Relaxed crystal structures

K2CuVS4 (Fddd), relaxed in r2SCAN:
{"group": "Fddd", "origin": 2, "cell": {"a": 5.398, "b": 12.956, "c": 22.701}, "sites": [["K", "16g", 0.125, 0.125, 0.446], ["Cu", "8a", 0.125, 0.125, 0.125], ["V", "8b", 0.125, 0.125, 0.625], ["S", "32h", 0.1062, 0.2777, 0.9297]]}
